Relaxed structures: R-3 MnTiO3(0001) on Fm-3m SrO(100)

3 cells of MnTiO3(0001) on 5 of SrO(100), with [1-210] along [001]; the film is strained by +0.7% and −3.1% in the plane and +0.6% along its normal. The learned potential PET-MAD placed the film on the substrate, for up to three pairs of terminations. DFT then relaxed up to 6 Å on each side of the interface, with the rest of the substrate held and the rest of the film rigid, and the same atoms of each slab alone.

The interface (24 Mn, 107 O, 35 Sr and 24 Ti atoms), relaxed in r2SCAN+rVV10:
190
Lattice="3.6408 3.6408 0 -10.9224 7.2816 0 0 0 48" pbc="T T F"
Sr 0 0 6.705
Sr -3.641 3.641 6.705
Sr 0 3.641 6.705
Sr -7.282 7.282 6.705
Sr -3.641 7.282 6.705
O -1.821 1.816 6.775
O -5.462 5.457 6.775
O -1.822 5.457 6.775
O -9.103 9.098 6.775
O -5.462 9.098 6.775
O -0.001 0.001 9.256
Sr -1.82 1.822 9.255
Sr 1.821 1.822 9.255
O -3.642 3.642 9.256
O -0.001 3.642 9.256
Sr -5.461 5.463 9.255
Sr -1.82 5.463 9.255
O -7.283 7.283 9.256
O -3.642 7.283 9.256
Sr -5.461 9.104 9.255
Sr 0 0 11.836
O -1.82 1.82 11.836
O 1.82 1.82 11.836
Sr -3.641 3.641 11.836
Sr 0 3.641 11.836
O -5.461 5.461 11.836
O -1.82 5.461 11.836
Sr -7.282 7.282 11.836
Sr -3.641 7.282 11.836
O -5.461 9.102 11.836
O 0 0 14.411
Sr -1.82 1.82 14.411
Sr 1.82 1.82 14.411
O -3.641 3.641 14.411
O 0 3.641 14.411
Sr -5.461 5.461 14.411
Sr -1.82 5.461 14.411
O -7.282 7.282 14.411
O -3.641 7.282 14.411
Sr -5.461 9.102 14.411
Sr 0 0 16.985
O -1.82 1.82 16.985
O 1.82 1.82 16.985
Sr -3.641 3.641 16.985
Sr 0 3.641 16.985
O -5.461 5.461 16.985
O -1.82 5.461 16.985
Sr -7.282 7.282 16.985
Sr -3.641 7.282 16.985
O -5.461 9.102 16.985
Sr 1.798 1.828 19.466
O 3.629 3.632 19.534
O -7.27 7.259 19.53
Sr -5.479 9.11 19.504
Sr -1.816 1.809 19.554
O -0.017 3.65 19.552
Sr -1.786 5.446 19.606
Sr -5.463 5.479 19.584
O -3.66 3.683 19.666
O -3.601 7.261 19.656
O -9.127 9.058 21.844
O -5.486 9.093 21.884
O -1.827 1.803 21.957
Sr -7.45 7.414 22.064
Sr -7.283 10.889 22.092
Sr 0.168 3.444 22.206
Sr -3.519 3.576 22.206
O -1.725 5.414 22.222
O -5.54 5.576 22.224
Sr -3.738 7.428 22.179
Mn -1.399 5.205 24.124
Mn -5.771 5.946 24.125
O -0.337 1.957 24.725
O 2.361 2.456 24.748
O -9.038 6.933 24.712
O -5.094 3.428 24.79
O -2.502 3.691 24.751
O 0.458 4.563 24.782
O -7.342 4.898 24.776
O -3.928 5.815 24.799
O -6.329 7.829 24.79
Mn 0.071 0.121 25.349
Ti -2.012 2.14 25.558
Ti -7.956 8.175 25.575
Ti -3.037 7.103 25.789
Ti 0.81 2.983 25.987
Ti -5.131 9.032 25.984
Ti -3.877 4.288 26.126
O 1.373 1.386 26.929
O 2.026 4.223 26.883
O -6.833 9.351 26.897
O -3.354 2.685 27.001
O -0.756 3.204 26.988
O -7.749 6.711 26.984
O -4.559 7.566 27.046
O -5.507 4.536 27.053
O -2.779 5.554 27.064
Mn -1.036 5.01 27.947
Mn -5.967 6.304 27.949
Mn 0.088 0.162 28.051
Mn -8.026 8.265 28.549
Mn -1.922 2.233 28.573
Mn -3.147 7.064 28.666
O -0.168 1.733 29.55
O -1.381 6.588 29.55
O -6.236 7.801 29.55
O 2.582 2.777 29.579
O -2.273 3.991 29.579
O 0.331 4.602 29.55
O -7.127 5.205 29.579
O -4.523 5.815 29.55
O -9.378 7.029 29.55
Ti 0.918 3.025 30.393
Ti -3.936 4.239 30.393
Ti -5.15 9.093 30.393
Ti 0.099 0.222 30.945
Ti -1.114 5.076 30.945
Ti -5.969 6.29 30.945
O 1.183 1.516 31.788
O -3.671 2.73 31.788
O -0.528 3.502 31.79
O 2.077 4.111 31.758
O -5.383 4.715 31.79
O -2.778 5.324 31.758
O -7.632 6.538 31.758
O -4.885 7.584 31.788
O -6.596 9.57 31.79
Mn -1.9 2.234 32.706
Mn -3.113 7.089 32.706
Mn -7.968 8.302 32.706
Mn 0.893 3.036 33.378
Mn -3.961 4.249 33.378
Mn -5.175 9.104 33.378
O -0.478 1.77 34.295
O -2.19 3.756 34.294
O 0.559 4.8 34.324
O -7.045 4.97 34.294
O -4.295 6.014 34.324
O -1.692 6.624 34.295
O -9.15 7.227 34.324
O -6.546 7.838 34.295
O -8.258 9.824 34.294
Ti 0.109 0.193 35.138
Ti -1.105 5.048 35.138
Ti -5.959 6.261 35.138
Ti -1.923 2.245 35.69
Ti -3.137 7.099 35.69
Ti -7.991 8.313 35.69
O 1.268 1.279 36.503
O -3.587 2.493 36.503
O -0.839 3.539 36.533
O 2.303 4.311 36.535
O -5.694 4.752 36.533
O -2.551 5.524 36.535
O -7.405 6.738 36.535
O -4.8 7.347 36.503
O -6.907 9.607 36.533
Mn 0.929 3.053 37.442
Mn -3.925 4.267 37.442
Mn -5.139 9.121 37.442
Mn 0.087 0.227 38
Mn -1.126 5.081 38
Mn -5.981 6.294 38
O 2.39 2.607 38.929
O -2.465 3.821 38.929
O 0.607 4.604 38.939
O -7.319 5.035 38.929
O -4.247 5.818 38.939
O -9.101 7.032 38.939
O -0.262 1.98 38.956
O -1.476 6.835 38.956
O -6.33 8.048 38.956
Ti -1.919 2.247 39.805
Ti -3.133 7.102 39.805
Ti -7.987 8.315 39.805
Ti 0.904 3.087 40.312
Ti -3.95 4.301 40.312
Ti -5.164 9.155 40.312
O 1.485 1.555 41.14
O -3.369 2.768 41.14
O -0.726 3.298 41.131
O 1.954 4.362 41.136
O -5.581 4.511 41.131
O -2.9 5.575 41.136
O -7.755 6.789 41.136
O -4.583 7.623 41.14
O -6.794 9.366 41.131
Mn 0.122 0.277 41.468
Mn -1.092 5.132 41.468
Mn -5.946 6.345 41.468

The strained slab of R-3 MnTiO3(0001) alone (24 Mn, 72 O and 24 Ti atoms), relaxed in r2SCAN+rVV10:
120
Lattice="3.6408 3.6408 0 -10.9224 7.2816 0 0 0 30.24" pbc="T T F"
Mn 0.072 0.126 6.482
Mn -1.142 4.981 6.481
Mn -5.996 6.194 6.482
O -0.287 1.97 6.912
O 2.353 2.475 6.896
O -2.501 3.689 6.896
O 0.68 4.542 6.905
O -4.173 5.756 6.905
O -1.5 6.825 6.911
O -9.028 6.97 6.905
O -6.355 8.038 6.911
O -3.715 8.543 6.896
Ti -1.914 2.17 7.777
Ti -3.127 7.024 7.777
Ti -7.982 8.238 7.777
Ti 0.903 3.009 8.201
Ti -3.951 4.223 8.201
Ti -5.165 9.077 8.201
O -3.384 2.674 9.127
O -0.736 3.249 9.105
O 1.998 4.285 9.114
O -5.59 4.463 9.105
O -2.857 5.499 9.114
O -7.711 6.712 9.114
O -4.597 7.528 9.127
O -9.452 8.742 9.127
O -6.804 9.318 9.105
Mn 0.118 0.178 10.058
Mn -1.096 5.033 10.058
Mn -5.95 6.246 10.058
Mn -1.939 2.202 10.714
Mn -3.152 7.057 10.714
Mn -8.007 8.271 10.714
O -0.17 1.723 11.628
O 0.329 4.592 11.629
O -4.526 5.805 11.629
O -1.384 6.578 11.628
O -9.38 7.019 11.629
O -6.238 7.791 11.628
O 2.579 2.767 11.658
O -2.275 3.981 11.658
O -7.129 5.195 11.658
Ti 0.915 3.015 12.471
Ti -3.939 4.229 12.471
Ti -5.152 9.083 12.471
Ti 0.097 0.212 13.024
Ti -1.117 5.066 13.024
Ti -5.971 6.28 13.024
O 2.074 4.101 13.837
O -2.78 5.314 13.837
O -7.635 6.528 13.837
O 1.181 1.506 13.866
O -3.673 2.72 13.866
O -0.531 3.491 13.868
O -5.385 4.705 13.868
O -4.887 7.574 13.866
O -6.599 9.559 13.868
Mn -1.902 2.224 14.784
Mn -3.116 7.079 14.784
Mn -7.97 8.292 14.784
Mn 0.891 3.026 15.456
Mn -3.964 4.239 15.456
Mn -5.177 9.094 15.456
O -0.48 1.76 16.373
O -2.193 3.746 16.373
O 0.557 4.79 16.403
O -7.047 4.96 16.373
O -4.298 6.004 16.403
O -1.694 6.614 16.373
O -9.152 7.217 16.403
O -6.548 7.828 16.373
O -8.261 9.814 16.373
Ti 0.106 0.183 17.216
Ti -1.107 5.038 17.216
Ti -5.962 6.251 17.216
Ti -1.926 2.235 17.768
Ti -3.139 7.089 17.768
Ti -7.994 8.303 17.768
O 1.265 1.269 18.582
O -3.589 2.482 18.582
O -0.842 3.529 18.611
O 2.301 4.301 18.613
O -5.696 4.742 18.611
O -2.554 5.514 18.613
O -7.408 6.728 18.613
O -4.803 7.337 18.582
O -6.91 9.597 18.611
Mn 0.927 3.043 19.521
Mn -3.927 4.256 19.521
Mn -5.141 9.111 19.521
Mn 0.085 0.216 20.078
Mn -1.129 5.071 20.078
Mn -5.983 6.284 20.078
O -0.264 1.97 21.034
O 2.387 2.597 21.008
O -2.467 3.811 21.008
O 0.605 4.594 21.017
O -7.322 5.024 21.008
O -4.25 5.808 21.017
O -1.478 6.825 21.034
O -9.104 7.021 21.017
O -6.332 8.038 21.034
Ti -1.921 2.237 21.884
Ti -3.135 7.092 21.884
Ti -7.989 8.305 21.884
Ti 0.901 3.077 22.391
Ti -3.953 4.29 22.391
Ti -5.167 9.145 22.391
O 1.482 1.544 23.218
O -3.372 2.758 23.218
O -0.729 3.288 23.209
O 1.952 4.351 23.214
O -5.583 4.501 23.209
O -2.903 5.565 23.214
O -7.757 6.779 23.214
O -4.586 7.612 23.218
O -6.797 9.356 23.209
Mn 0.119 0.267 23.546
Mn -1.094 5.122 23.546
Mn -5.949 6.335 23.546
